Relaxed structures: amorphous SiO2/HfO2 with an oxide layer of 50% Nd and 50% Sm

Each slab has the added oxide between SiO2 below and HfO2 above. Learned potentials melted, quenched and relaxed it. DFT then relaxed only its middle, for up to 12 steps.

A slab (Hf24Nd4O108Si24Sm4), relaxed in r2SCAN:
164
Lattice="10.5 0 0 0 10.5 0 0 0 29" pbc="T T F"
O 10.41 6.859 5.048
O 7.79 6.24 5.058
O 4.939 6.402 5.109
O 6.233 4.165 5.283
O 9.533 4.225 5.388
O 2.525 7.428 5.433
O 0.733 9.463 5.419
O 2.498 0.951 5.598
Si 6.339 5.727 5.613
Si 9.263 5.832 5.64
O 10.414 1.648 5.704
O 7.831 2.153 5.679
O 5.089 1.95 5.842
Si 0.988 7.881 5.768
Si 1.001 0.464 6.046
Si 9.294 2.764 6.114
Si 6.422 2.822 6.15
Si 3.802 6.824 6.225
Si 3.625 1.691 6.509
O 2.949 3.075 6.996
O 6.349 5.993 7.219
O 4.55 7.909 7.19
O 3.467 5.588 7.258
O 9.305 6.053 7.264
O 0.857 7.606 7.37
O 1.061 4.887 7.607
O 0.977 0.293 7.651
O 3.947 0.714 7.743
O 9.174 3.035 7.737
O 6.599 3.22 7.737
O 7.126 8.416 7.694
Si 2.572 4.368 7.87
Si 5.906 7.375 7.925
Si 0.24 6.236 8
O 9.079 9.995 8.383
O 6.504 0.295 8.488
Si 7.905 3.385 8.714
Si 7.565 9.588 8.713
Si 0.091 10.474 8.944
Si 4.924 0.636 9.016
O 3.088 4.102 9.397
O 5.457 7.166 9.449
O 8.493 4.654 9.463
O 10.358 6.456 9.575
O 4.973 2.121 9.713
O 10.277 1.27 9.834
O 1.17 9.627 9.852
O 7.847 2.304 9.952
O 4.068 10.112 9.996
Si 4.417 3.577 10.23
O 5.649 4.668 10.18
O 7.438 9.202 10.27
Si 9.043 5.814 10.421
Si 6.053 6.211 10.62
O 7.633 6.572 10.623
Si 9.132 1.789 10.845
Si 2.548 9.865 10.76
O 2.76 8.398 11.483
O 8.508 0.593 11.759
O 9.785 2.841 11.81
O 4.089 3.331 11.774
Si 7.594 9.765 11.781
O 2.434 0.519 11.866
O 9.704 5.648 11.855
O 5.434 6.654 12.027
Nd 1.258 6.615 12.378
O 6.155 10.189 12.4
O 8.291 8.559 12.584
Sm 4.607 8.537 12.727
Sm 5.901 2.235 12.793
Nd 2.391 2.461 13.218
O 1.35 4.598 13.226
O 6.953 4.137 13.458
Nd 9.566 3.999 13.627
O 0.012 8.073 13.903
Si 8.883 7.989 13.985
O 4.394 2.011 14.2
O 8.431 6.417 14.176
O 2.529 7.312 14.264
O 5.11 7.233 14.608
O 8.597 1.708 14.745
Hf 6.642 5.715 14.67
O 0.576 2.328 14.77
O 8.242 8.863 15.161
Si 3.694 7.135 15.423
Si 10.018 1.347 15.484
Hf 1.135 8.439 15.698
O 0.249 10.37 15.817
O 6.942 4.399 16.09
O 3.241 8.515 16.182
O 3.718 5.798 16.316
O 6.171 0.092 16.409
O 0.323 6.916 16.415
Nd 7.158 2.102 16.592
O 6.895 6.842 16.556
Hf 7.157 8.93 16.825
O 9.582 1.666 17.062
Sm 3.775 10.236 17.812
O 1.411 9.094 17.87
O 5.331 3.769 17.966
O 1.878 3.859 18.003
Hf 6.847 5.372 17.975
O 5.455 8.727 17.986
O 8.778 9.42 17.997
O 8.674 4.399 18.143
Sm 0.224 5.45 18.068
Hf 0.078 0.22 18.215
Hf 3.585 4.999 18.192
O 1.893 1.11 18.394
O 2.327 6.424 18.834
O 7.274 1.926 18.954
O 5.101 6.105 18.999
O 7.463 6.989 19.141
O 4.473 1.165 19.305
O 10.275 1.661 19.632
Hf 1.669 2.707 19.627
O 10.36 7.032 19.577
Hf 1.653 8.09 19.634
Hf 5.462 2.719 19.703
Hf 8.768 3.063 19.681
Hf 5.521 7.93 19.729
Hf 8.806 8.325 19.731
O 3.576 8.922 19.96
O 3.54 3.838 20.071
O 0.141 4.1 20.137
O 0.072 9.53 20.117
O 7.052 4.174 20.224
O 7.033 9.265 20.271
O 1.813 2.9 21.816
O 5.311 2.899 21.816
O 8.812 2.899 21.817
O 1.81 8.149 21.817
O 5.312 8.149 21.819
O 8.812 8.15 21.819
O 1.813 0.175 22.012
O 5.315 0.174 22.012
O 8.812 0.173 22.017
O 1.815 5.425 22.009
O 5.312 5.424 22.013
O 8.813 5.423 22.016
Hf 0.064 4.311 22.3
Hf 3.563 4.31 22.301
Hf 7.061 4.311 22.301
Hf 0.063 9.56 22.304
Hf 3.563 9.562 22.301
Hf 7.062 9.56 22.306
Hf 1.814 1.647 23.399
Hf 5.313 1.645 23.399
Hf 8.813 1.646 23.401
Hf 1.814 6.895 23.399
Hf 5.312 6.895 23.402
Hf 8.814 6.895 23.402
O 0.063 0.498 23.826
O 3.564 0.498 23.826
O 7.062 0.498 23.831
O 0.063 2.937 23.77
O 3.562 2.938 23.772
O 7.059 2.937 23.772
O 0.066 5.745 23.825
O 3.563 5.748 23.828
O 7.061 5.749 23.826
O 0.063 8.185 23.774
O 3.559 8.189 23.771
O 7.062 8.188 23.777

A slab (Hf24Nd4O108Si24Sm4), relaxed in r2SCAN:
164
Lattice="10.5 0 0 0 10.5 0 0 0 29" pbc="T T F"
O 7.074 5.351 5.182
O 8.519 3.264 5.253
O 4.987 6.878 5.342
O 9.658 9.838 5.373
O 0.181 1.954 5.521
O 0.359 4.674 5.534
O 10.15 7.222 5.545
O 5.812 2.971 5.62
O 2.232 6.563 5.612
O 7.643 7.976 5.622
O 3.707 4.437 5.657
Si 6.57 6.749 5.832
Si 9.993 3.36 5.944
Si 7.146 3.866 5.85
Si 3.713 6.039 6.005
Si 9.18 8.419 6.049
Si 0.732 6.16 6.113
Si 0.029 0.477 6.173
O 3.584 1.677 6.265
Si 4.358 3.107 6.354
O 1.559 10.446 6.381
Si 2.772 0.63 7.223
O 6.54 6.491 7.421
O 7.267 3.893 7.475
O 9.779 0.637 7.617
O 9.819 3.483 7.556
O 3.912 6.239 7.609
O 0.684 6.24 7.743
O 9.44 8.628 7.668
O 3.672 9.899 7.825
O 4.418 3.445 7.924
Si 8.556 4.02 8.43
Si 5.299 6.483 8.432
O 2.139 1.494 8.452
Si 9.726 9.904 8.694
O 8.817 5.601 8.753
O 6.038 0.25 8.955
O 5.191 8.029 9.032
Si 4.802 9.611 8.995
Si 10.315 6.125 9.065
O 0.755 9.934 9.232
Si 4.469 3.795 9.467
O 5.288 5.252 9.555
Si 1.297 0.886 9.75
O 0.649 4.992 9.814
O 8.638 3.398 9.943
O 10.281 7.422 9.987
O 8.806 9.626 9.989
O 2.983 3.746 10.078
O 0.019 1.779 10.183
O 5.302 2.582 10.22
Si 5.601 0.922 10.44
O 4.402 10.209 10.506
Si 1.804 4.575 10.842
Si 9.494 8.449 10.93
O 2.023 0.492 11.148
Si 9.857 2.97 11.11
O 2.581 5.835 11.469
O 0.809 3.63 11.747
O 6.325 0.962 11.845
O 8.356 7.738 11.785
O 0.082 9.15 11.889
Sm 6.61 3.476 12.33
Si 1.351 10.095 12.338
O 8.915 2.904 12.387
Si 3.597 5.851 12.796
O 4.332 4.388 12.909
O 4.63 7.067 12.924
O 7.757 5.515 13.224
O 2.41 9.241 13.169
O 0.497 0.583 13.295
Si 8.199 7.066 13.313
Nd 4.76 9.399 13.418
O 2.455 5.939 13.98
O 7.079 8.118 13.963
O 9.582 7.485 14.097
Nd 9.004 9.769 14.227
O 6.91 2.712 14.274
Si 0.722 1.012 14.909
Sm 2.609 3.846 14.902
Sm 8.911 3.873 14.935
O 2.137 1.688 15.046
O 4.982 0.499 15.117
O 9.84 1.772 15.124
Nd 1.728 7.787 15.149
O 3.957 8.362 15.348
Nd 5.761 6.653 15.441
O 0.504 9.983 15.599
Hf 6.569 1.508 15.818
O 7.652 10.381 15.823
O 0.589 4.429 15.896
O 4.27 4.841 15.938
O 7.526 5.358 16.006
O 7.825 2.902 16.828
Sm 4.066 9.831 17.105
O 1.982 8.523 17.364
O 6.071 8.542 17.386
O 2.271 6.045 17.6
O 9.291 8.472 17.565
O 2.107 0.596 17.713
O 5.982 0.747 17.68
O 9.311 0.558 17.82
O 5.74 6.046 17.763
Hf 0.708 4.719 17.881
Hf 7.369 4.654 17.895
Hf 4.019 4.874 17.909
O 9.326 5.502 17.949
Hf 7.652 9.75 17.921
Hf 0.472 9.823 17.948
O 2.583 3.458 18.011
O 5.449 3.511 18.236
O 0.305 3.074 18.955
O 4.028 8.49 19.147
Hf 2.155 1.857 19.184
Hf 9.286 7.165 19.212
Hf 2.281 7.403 19.19
Hf 5.798 7.438 19.228
Hf 5.94 1.933 19.307
Hf 9.218 1.914 19.275
O 7.681 3.17 19.431
O 7.584 8.441 19.489
O 0.515 8.457 19.47
O 0.52 0.64 19.738
O 7.527 0.584 19.706
O 4.04 1.143 19.655
O 0.642 5.933 19.674
O 3.976 5.943 19.702
O 7.483 5.943 19.674
O 2.282 1.862 21.363
O 5.787 1.859 21.363
O 9.285 1.862 21.366
O 2.282 7.113 21.365
O 5.787 7.11 21.36
O 9.288 7.11 21.36
O 2.285 4.584 21.56
O 5.785 4.582 21.553
O 9.286 4.582 21.562
O 2.284 9.835 21.562
O 5.786 9.831 21.556
O 9.284 9.834 21.557
Hf 0.533 0.449 21.849
Hf 4.036 0.447 21.845
Hf 7.535 0.449 21.847
Hf 0.536 5.699 21.848
Hf 4.035 5.698 21.844
Hf 7.536 5.697 21.843
Hf 2.285 3.111 22.949
Hf 5.785 3.111 22.946
Hf 2.284 8.361 22.95
Hf 5.786 8.36 22.946
Hf 9.284 8.36 22.946
Hf 9.285 3.111 22.952
O 0.535 1.816 23.323
O 4.035 1.815 23.318
O 7.536 1.816 23.322
O 0.533 7.066 23.323
O 4.037 7.064 23.319
O 7.536 7.066 23.316
O 0.536 4.259 23.376
O 4.036 4.257 23.371
O 7.532 4.259 23.373
O 0.532 9.509 23.374
O 4.036 9.506 23.372
O 7.534 9.508 23.373

A slab (Hf24Nd4O108Si24Sm4), relaxed in r2SCAN:
164
Lattice="10.5 0 0 0 10.5 0 0 0 29" pbc="T T F"
O 1.726 0.815 5.095
O 8.563 4.352 5.149
O 8.873 7.211 5.228
O 9.904 9.843 5.216
O 4.494 1.259 5.294
O 7.326 1.817 5.419
O 9.898 2.016 5.453
O 2.766 3.223 5.476
O 5.592 3.574 5.7
Si 0.227 0.651 5.757
Si 2.967 1.622 5.787
Si 8.563 2.838 5.834
Si 8.208 5.837 5.804
O 6.58 5.995 5.757
Si 5.797 2.002 5.962
O 1.761 5.754 5.981
Si 9.53 8.482 6.044
Si 2.728 4.519 6.43
Si 5.654 4.928 6.566
O 0.451 7.987 6.598
O 4.114 5.325 6.691
Si 1.43 6.865 7.132
O 8.553 8.902 7.257
O 0.432 0.506 7.373
O 2.876 1.287 7.381
O 8.455 3.114 7.448
O 8.64 5.703 7.375
O 5.712 1.647 7.533
O 2.188 3.916 7.845
O 2.737 7.598 7.762
O 6.353 4.644 8.012
Si 7.969 4.474 8.222
Si 1.719 0.686 8.356
O 0.811 6.047 8.384
O 6.681 10.021 8.675
Si 8.082 9.222 8.754
Si 6.095 0.98 8.907
O 2.333 9.882 8.969
Si 1.832 4.923 9.087
Si 2.944 8.409 9.166
O 7.309 7.867 9.399
O 4.543 8.509 9.386
O 1.323 1.626 9.603
O 7.254 1.776 9.726
O 4.786 0.915 9.817
O 8.29 4.678 9.777
O 9.187 9.68 9.817
O 3.187 5.391 9.866
Si 5.86 7.985 10.21
O 1.101 4.086 10.277
O 2.025 7.88 10.366
O 5.389 6.484 10.634
Si 1.733 2.658 10.767
O 3.353 2.683 10.964
Si 4.068 5.75 11.213
Si 4.476 1.531 11.27
Si 7.419 1.743 11.339
Si 8.46 4.513 11.359
Si 9.276 9.822 11.447
O 6.097 8.836 11.549
O 8.473 2.917 11.643
O 0.25 10.367 11.691
O 8.104 0.381 11.927
O 5.918 1.956 11.94
O 9.741 5.274 11.97
Sm 0.885 7.005 11.993
O 4.799 4.577 12.112
O 3.793 0.41 12.194
O 1.16 2.215 12.206
O 3.095 6.451 12.323
O 9.169 8.519 12.411
O 7.38 5.131 12.461
Hf 1.95 10.459 12.638
Si 5.877 5.099 13.223
Sm 6.981 8.524 13.508
O 1.76 8.658 13.464
O 5.581 6.672 13.586
Hf 0.172 2.326 14.02
Hf 9.12 5.327 14.067
O 0.501 6.026 14.136
O 8.998 3.365 14.198
Sm 3.671 7.597 14.3
O 1.618 0.72 14.378
O 5.971 4.246 14.558
O 8.114 6.908 14.688
O 9.606 0.941 14.958
O 5.386 9.207 15.033
Nd 10.344 9.271 15.133
O 1.133 3.458 15.28
O 3.042 5.967 15.597
Hf 1.12 5.464 16.036
O 9.37 5.035 16.166
O 0.025 7.296 16.368
Si 5.63 10.088 16.436
Nd 8.425 2.419 16.468
O 8.395 8.851 16.468
O 6.967 0.534 16.573
Nd 2.157 1.242 16.577
Nd 4.867 4.564 16.573
Hf 8.434 6.81 16.754
O 4.216 0.254 16.864
O 1.211 9.583 16.956
O 6.388 3.145 17.44
O 3.061 3.213 17.387
O 6.594 6.177 17.45
O 0.138 1.941 17.488
O 5.91 9.079 17.71
O 1.565 6.298 17.896
Hf 0.46 8.239 18.248
Hf 7.826 9.418 18.487
O 9.054 7.581 18.552
O 8.568 2.435 18.895
O 9.748 10.106 18.855
O 4.326 4.968 18.985
Hf 10.27 1.478 19.289
Hf 6.585 2.634 19.302
Hf 3.138 3.005 19.333
O 4.674 1.784 19.368
Hf 5.967 6.346 19.384
O 4.305 7.545 19.351
Hf 2.73 6.3 19.479
Sm 4.732 9.907 19.466
O 6.937 0.521 19.672
O 1.834 1.428 19.664
O 1.682 8.043 19.855
O 6.887 8.137 19.886
O 1.93 4.496 20
O 6.863 4.565 19.955
O 0.356 2.779 21.562
O 5.606 2.779 21.569
O 0.354 6.28 21.564
O 5.603 6.281 21.569
O 0.353 9.778 21.564
O 5.602 9.78 21.569
O 2.885 2.779 21.762
O 8.133 2.78 21.766
O 2.882 6.279 21.763
O 8.131 6.282 21.767
O 2.881 9.78 21.763
O 8.131 9.78 21.766
Hf 1.77 1.03 22.047
Hf 1.772 4.528 22.047
Hf 1.769 8.029 22.047
Hf 7.02 1.031 22.054
Hf 7.021 4.53 22.053
Hf 7.018 8.031 22.056
Hf 4.356 2.778 23.153
Hf 9.608 2.779 23.15
Hf 4.354 6.278 23.153
Hf 9.607 6.28 23.15
Hf 4.353 9.779 23.154
Hf 9.607 9.779 23.15
O 0.402 1.03 23.518
O 5.651 1.029 23.526
O 0.403 4.527 23.518
O 5.651 4.529 23.523
O 0.402 8.03 23.521
O 5.65 8.029 23.528
O 3.209 1.03 23.576
O 8.461 1.03 23.579
O 3.21 4.529 23.577
O 8.463 4.532 23.578
O 3.209 8.029 23.575
O 8.462 8.031 23.579

A slab (Hf24Nd4O108Si24Sm4), relaxed in r2SCAN:
164
Lattice="10.5 0 0 0 10.5 0 0 0 29" pbc="T T F"
O 9.453 1.031 5.106
O 2.692 1.472 5.118
O 0.976 9.902 5.098
O 3.265 4.152 5.341
O 9.105 8.671 5.305
O 3.424 9.337 5.291
O 4.354 6.725 5.364
O 8.498 3.562 5.487
Si 9.963 10.041 5.617
O 0.69 3.065 5.736
Si 2.359 10.477 5.713
O 5.934 4.643 5.776
O 8.193 6.123 5.831
Si 9.647 2.476 5.901
Si 2.338 2.895 5.868
Si 4.397 5.188 5.979
Si 4.208 8.184 6.111
Si 7.524 4.675 6.216
Si 8.807 7.499 6.438
O 5.645 8.907 6.39
O 9.979 10.101 7.24
O 2.252 0.192 7.345
O 10.143 7.243 7.301
O 2.799 2.696 7.425
O 9.347 2.107 7.464
O 3.961 5.355 7.547
O 3.351 7.867 7.464
O 7.769 8.031 7.545
O 7.481 0.161 7.591
Si 6.704 9.219 7.575
O 7.533 4.379 7.802
Si 9.003 0.622 8.021
Si 2.952 1.328 8.29
Si 3.072 6.487 8.3
O 1.5 6.109 8.433
O 4.458 0.77 8.553
Si 0.449 7.339 8.728
O 5.786 9.091 8.928
O 1.197 8.741 9.183
Si 7.959 3.805 9.303
O 9.566 0.549 9.485
O 1.948 1.048 9.533
O 9.58 3.9 9.503
Si 4.869 10.186 9.706
O 3.521 6.898 9.779
O 7.433 2.343 9.88
O 10.062 6.943 10.03
Si 1.824 9.985 10.076
O 7.296 4.826 10.37
O 3.438 9.657 10.366
O 1.599 4.061 10.631
O 5.903 0.322 10.772
Si 0.013 3.789 10.835
Si 9.935 0.772 11.03
O 4.119 4.751 11.006
O 5.802 6.878 11
Si 4.244 6.368 11.087
Si 7.098 1.351 11.201
O 0.714 10.262 11.29
O 3.397 2.237 11.497
O 10.333 2.297 11.451
Si 2.932 3.769 11.529
Si 6.96 5.856 11.519
Si 9.765 6.577 11.578
O 8.461 0.505 11.655
O 10.002 4.98 11.835
O 8.187 6.881 11.843
O 3.774 6.963 12.491
O 6.615 2.025 12.562
O 0.057 7.449 12.673
O 6.423 5.412 12.972
O 2.76 4.012 13.162
Hf 3.577 1.951 13.499
Nd 5.946 7.916 13.557
O 4.492 0.168 13.654
O 7.226 9.756 14.074
Si 0.513 7.557 14.245
Sm 2.995 6.041 14.348
O 1.969 8.252 14.293
Hf 6.309 1.023 14.381
O 5.011 2.762 14.548
O 2.344 1.422 14.933
O 0.828 6.058 14.887
Sm 6.641 4.456 14.995
O 4.4 7.57 15.226
O 7.593 2.396 15.265
O 10.042 8.213 15.351
O 7.025 7.014 15.457
Nd 3.249 9.722 15.529
Sm 8.104 9.039 16.007
O 5.546 0.134 16.109
O 10.301 3.466 16.131
Nd 1.886 3.029 16.542
O 4.986 4.668 16.519
Hf 8.819 2.531 16.851
O 9.323 0.549 16.959
Sm 0.373 6.701 17.209
Nd 5.334 6.97 17.283
O 7.452 4.273 17.462
O 2.178 5.241 17.46
O 4.08 8.978 17.611
O 1.527 8.696 17.715
O 1.478 1.181 17.828
O 6.744 8.843 17.88
O 6.837 1.581 17.956
O 4.143 1.849 18.036
Hf 5.554 3.371 18.037
O 9.389 8.393 18.036
Hf 0.156 10.123 18.244
Hf 5.393 10.473 18.155
O 9.77 5.61 18.724
O 9.224 2.842 18.892
O 4.004 6.908 19.24
O 4.478 4.322 19.255
Hf 2.869 8.537 19.348
Hf 8.194 4.864 19.358
Hf 2.726 5.232 19.423
Hf 2.675 1.429 19.47
Hf 7.98 8.591 19.45
Hf 8.018 1.46 19.596
O 7.191 6.693 19.697
O 3.983 10.334 19.686
O 9.249 10.332 19.694
O 1.869 3.292 19.834
O 6.805 3.238 19.947
O 1.543 6.892 19.911
O 1.431 10.265 19.938
O 6.694 10.267 19.935
O 2.72 1.538 21.588
O 7.971 1.537 21.59
O 2.72 5.032 21.586
O 7.97 5.034 21.591
O 2.719 8.537 21.583
O 7.968 8.535 21.589
O 0.192 1.541 21.784
O 5.442 1.533 21.778
O 0.19 5.036 21.782
O 5.442 5.03 21.783
O 0.191 8.537 21.784
O 5.441 8.531 21.78
Hf 1.31 3.288 22.072
Hf 6.56 3.282 22.071
Hf 1.305 6.786 22.067
Hf 6.556 6.782 22.071
Hf 1.307 10.288 22.07
Hf 6.557 10.283 22.07
Hf 3.974 1.532 23.171
Hf 9.223 1.537 23.175
Hf 3.971 5.029 23.172
Hf 9.222 5.034 23.175
Hf 3.969 8.531 23.169
Hf 9.219 8.535 23.174
O 2.679 3.286 23.547
O 7.928 3.285 23.547
O 2.675 6.787 23.539
O 7.924 6.788 23.546
O 2.676 10.283 23.543
O 7.926 10.286 23.546
O 5.121 3.279 23.596
O 10.371 3.288 23.601
O 5.116 6.78 23.595
O 10.367 6.784 23.596
O 5.118 10.282 23.593
O 10.368 10.287 23.595

A slab (Hf24Nd4O108Si24Sm4), relaxed in r2SCAN:
164
Lattice="10.5 0 0 0 10.5 0 0 0 30" pbc="T T F"
O 9.097 1.572 5.488
O 8.231 4.339 5.577
O 7.171 6.848 5.578
O 8.261 9.441 5.634
O 0.413 10.182 5.877
Si 9.341 0.075 6.139
O 5.529 4.785 6.248
O 3.192 10.084 6.229
Si 8.939 3.014 6.28
Si 7.1 5.345 6.258
Si 7.196 8.347 6.266
O 5.653 8.899 6.284
O 5.599 0.946 6.462
O 2.897 3.779 6.701
O 10.487 3.394 6.791
Si 4.717 10.113 6.849
Si 1.708 10.411 6.861
O 1.726 1.472 7.3
O 7.702 2.66 7.304
Si 4.393 4.19 7.307
Si 1.526 3.075 7.365
Si 6.295 1.896 7.601
O 9.164 0.213 7.757
O 7.541 5.536 7.818
O 7.702 8.119 7.795
O 5.116 2.912 8.003
O 1.435 9.415 8.117
O 4.138 5.215 8.54
O 4.487 10.1 8.458
O 6.744 0.899 8.792
Si 7.386 6.855 8.762
O 1.603 3.578 8.898
Si 8.28 0.438 9.077
O 5.848 6.997 9.261
Si 1.406 8.78 9.613
O 0.599 7.393 9.762
Si 4.86 5.823 9.85
O 8.567 6.625 9.859
Si 4.001 9.876 9.944
O 2.989 8.626 9.99
O 7.926 9.61 10.005
O 8.896 1.478 10.157
O 3.155 0.705 10.429
Si 1.2 3.651 10.439
O 5.803 4.647 10.405
O 0.033 4.811 10.538
Si 10.031 6.421 10.568
O 0.794 9.942 10.588
O 0.843 2.096 10.778
O 3.943 6.379 11.041
O 5.269 9.824 10.965
Si 1.626 0.731 11.143
Si 6.905 9.716 11.264
O 2.472 3.95 11.406
O 7.782 3.416 11.491
Si 8.35 1.874 11.665
Si 6.423 4.263 11.838
O 7.149 0.711 11.952
O 9.93 6.722 12.134
O 7.104 8.406 12.146
O 7.003 5.665 12.527
Si 3.615 6.82 12.604
O 2.033 0.658 12.676
Nd 4.441 1.326 12.692
O 5.5 3.315 12.694
O 2.494 7.923 12.781
O 9.338 2.056 12.886
Si 2.422 4.07 13.064
Si 6.651 7.188 13.164
Sm 9.28 4.628 13.341
O 5.04 7.258 13.261
O 3.091 5.49 13.417
O 0.882 3.855 13.453
O 3.147 2.869 13.872
Nd 0.509 7.826 13.911
Sm 0.718 1.602 14.318
O 10.237 9.977 14.363
O 7.477 7.383 14.501
O 4.694 0.475 14.709
O 10.175 5.988 14.834
O 8.015 4.251 15.175
O 7.25 0.076 15.385
Hf 9.071 10.038 15.944
Si 5.704 10.491 15.879
O 9.529 1.477 16.118
O 1.838 1.739 16.209
Sm 3.824 2.701 16.166
Nd 8.425 6.281 16.232
O 10.025 8.243 16.427
Sm 7.63 2.694 16.594
O 5.448 9.074 16.606
O 5.241 4.474 16.845
O 5.584 1.309 16.89
Nd 0.423 1.531 18.048
O 9.355 10.072 18.051
O 9.163 3.655 18.16
O 6.849 6.704 18.287
O 3.83 2.477 18.395
O 9.405 6.555 18.405
Hf 0.116 8.402 18.411
O 1.447 3.535 18.512
Hf 5.693 8.522 18.529
O 1.482 9.928 18.468
O 1.412 6.657 18.56
O 6.843 10.284 18.626
O 6.57 3.133 18.707
Hf 5.485 5.104 18.665
O 4.357 7.038 18.919
Hf 0.154 4.982 18.969
Hf 5.384 1.303 19.103
O 4.341 9.902 19.104
O 9.242 1.543 19.906
O 3.955 4.793 19.932
Hf 2.8 3.101 20.031
Hf 8.121 3.223 20.049
Hf 2.758 6.582 20.049
Hf 8.28 10.284 19.999
Hf 8.112 6.717 20.053
O 9.385 8.484 20.082
Hf 2.658 10.294 20.098
O 1.48 1.451 20.429
O 9.303 4.94 20.446
O 6.769 5.067 20.433
O 6.768 8.36 20.431
O 4.023 1.449 20.586
O 6.817 1.436 20.595
O 1.502 4.973 20.579
O 1.883 8.412 20.552
O 2.713 3.199 22.182
O 7.963 3.193 22.188
O 2.713 6.697 22.186
O 7.962 6.697 22.187
O 2.711 10.195 22.181
O 7.963 10.203 22.188
O 0.185 3.198 22.379
O 5.435 3.196 22.381
O 0.184 6.697 22.38
O 5.436 6.696 22.381
O 0.184 10.197 22.377
O 5.435 10.198 22.377
Hf 1.3 1.447 22.663
Hf 6.553 1.447 22.673
Hf 1.301 4.948 22.669
Hf 6.55 4.946 22.671
Hf 1.3 8.447 22.667
Hf 6.55 8.448 22.668
Hf 3.963 3.195 23.769
Hf 9.216 3.196 23.772
Hf 3.964 6.695 23.77
Hf 9.215 6.697 23.771
Hf 3.963 10.195 23.766
Hf 9.216 10.197 23.771
O 2.669 1.448 24.136
O 2.669 4.947 24.144
O 7.92 4.948 24.143
O 2.67 8.451 24.141
O 7.92 8.45 24.141
O 5.111 1.444 24.195
O 7.92 1.45 24.151
O 10.364 1.446 24.192
O 5.111 4.945 24.195
O 10.362 4.947 24.195
O 5.11 8.446 24.192
O 10.362 8.447 24.195

A slab (Hf24Nd4O108Si24Sm4), relaxed in r2SCAN:
164
Lattice="10.5 0 0 0 10.5 0 0 0 30" pbc="T T F"
O 8.393 4.509 5.502
O 8.244 7.063 5.491
O 7.973 9.884 5.576
O 0.347 5.81 5.713
O 7.394 2.097 5.844
O 5.726 4.216 5.976
O 3.001 4.612 6.005
Si 9.213 5.822 6.028
O 9.852 1.128 6.18
Si 7.237 3.66 6.28
Si 8.273 8.459 6.333
Si 8.248 0.815 6.352
O 0.649 3.451 6.423
Si 1.443 4.853 6.516
O 4.195 2.248 6.613
Si 4.308 3.884 6.7
O 9.821 8.393 6.77
Si 0.405 1.994 7.06
O 1.873 1.411 7.311
O 1.326 9.439 7.58
Si 3.43 1.327 7.7
O 9.158 5.789 7.655
O 7.431 8.527 7.748
O 3.8 10.243 7.805
O 7.784 0.582 7.906
O 7.485 3.846 7.893
O 1.698 5.361 8.047
Si 0.031 8.687 8.172
O 4.382 4.26 8.304
O 3.086 7.684 8.367
Si 2.68 9.255 8.427
O 10.147 2.132 8.455
Si 8.338 4.94 8.751
Si 7.905 9.722 8.787
Si 1.965 6.646 8.986
O 0.535 7.417 9.043
O 9.495 9.501 9.116
O 3.798 1.893 9.172
O 1.734 3.412 9.507
Si 3.405 3.448 9.459
O 7.453 5.973 9.594
Si 0.131 3.065 9.698
O 9.518 4.272 9.702
O 2.304 9.716 9.946
O 7.026 9.726 10.114
O 2.389 6.198 10.488
O 3.778 4.048 10.914
O 0.032 2.233 11.063
O 4.557 9.414 11.098
Si 7.316 6.255 11.173
Si 6.102 9.058 11.226
O 6.172 7.432 11.334
Si 2.997 9.866 11.408
Si 2.853 5.171 11.657
O 6.94 4.841 11.841
O 8.659 6.827 11.861
O 2.877 0.78 12.127
O 8.294 2.583 12.391
Si 9.787 1.903 12.453
O 1.623 4.522 12.504
O 2.497 8.732 12.47
O 6.453 9.66 12.696
O 3.81 5.869 12.826
O 10.014 0.389 12.923
Si 7.714 3.99 13.007
O 9.033 4.873 13.464
Si 8.77 6.879 13.523
O 8.713 8.638 13.575
O 0.049 2.661 13.718
Nd 4.446 8.209 13.838
Nd 0.653 9.064 13.943
Sm 2.42 1.896 13.984
Si 7.515 9.672 13.965
O 10.317 6.766 14.149
O 6.676 3.836 14.202
Hf 0.475 4.686 14.177
O 7.819 0.713 14.405
O 3.913 3.607 14.421
Si 3.679 5.174 14.363
O 7.424 6.634 14.354
O 2.195 5.661 14.847
O 6.419 9.204 15.132
O 2.749 8.598 15.191
O 1.068 0.493 15.267
O 3.883 0.865 15.31
Nd 5.874 1.959 15.279
O 4.63 6.156 15.283
Hf 9.667 1.221 15.448
O 1.128 3.505 15.817
O 8.697 2.999 15.883
O 9.185 9.672 15.956
Sm 6.742 5.441 16.086
Sm 2.657 6.954 16.768
Hf 7.53 9.391 16.889
O 6.184 3.389 16.956
Nd 2.762 10.26 16.975
O 6.963 7.424 17.321
O 6.881 0.82 17.358
O 9.662 1.274 17.449
Hf 7.981 2.817 17.716
O 1.101 8.288 17.683
Hf 1.478 3.434 17.771
O 3.937 8.298 18.048
O 2.013 5.309 18.081
O 1.657 1.379 18.255
O 7.772 4.739 18.503
O 4.478 0.44 18.677
O 10.143 3.537 18.686
O 3.208 3.248 18.937
O 9.13 6.902 19.042
O 7.604 9.347 18.956
Hf 7.165 7.422 19.335
Hf 10.265 1.283 19.358
Hf 0.407 7.809 19.421
Hf 6.415 0.648 19.501
O 8.213 1.761 19.538
Hf 9.236 4.909 19.881
Sm 3.484 5.215 19.933
O 10.454 9.841 19.942
Hf 3.34 1.489 19.955
O 5.358 6.595 19.963
Hf 3.917 8.632 20
O 5.408 2.232 20.283
O 0.436 5.816 20.32
O 2.323 7.287 20.304
O 2.625 10.062 20.296
O 1.159 2.195 20.561
O 5.742 9.509 20.63
O 7.715 6.855 21.332
O 10.047 7.949 21.583
O 9.433 3.921 21.682
O 4.332 4.348 21.896
O 6.962 0.966 22.005
O 9.669 1.07 22.033
O 6.86 4.413 22.014
O 4.399 7.817 22.02
Hf 0.257 9.878 21.97
O 4.349 0.968 22.055
O 1.577 4.44 22.238
Hf 0.908 6.437 22.221
Hf 5.839 2.694 22.391
Hf 5.945 6.228 22.421
Hf 0.507 2.639 22.498
O 1.649 0.781 22.563
Hf 5.746 9.907 22.734
O 1.671 8.385 22.768
Hf 8.52 7.649 23.093
O 6.545 8.176 23.223
Hf 8.431 4.341 23.416
O 9.824 6.074 23.429
Hf 3.125 4.443 23.541
O 9.259 9.549 23.532
Hf 8.299 1.028 23.569
Hf 3.225 1.164 23.702
Hf 3.365 7.79 23.678
O 4.472 2.764 23.931
O 7.193 2.78 23.899
O 7.394 6.015 23.919
O 4.55 6.056 23.94
O 2.096 6.199 23.982
O 9.668 2.697 24.051
O 1.994 2.773 24.103
O 3.926 9.745 24.126
O 6.683 0.085 24.309
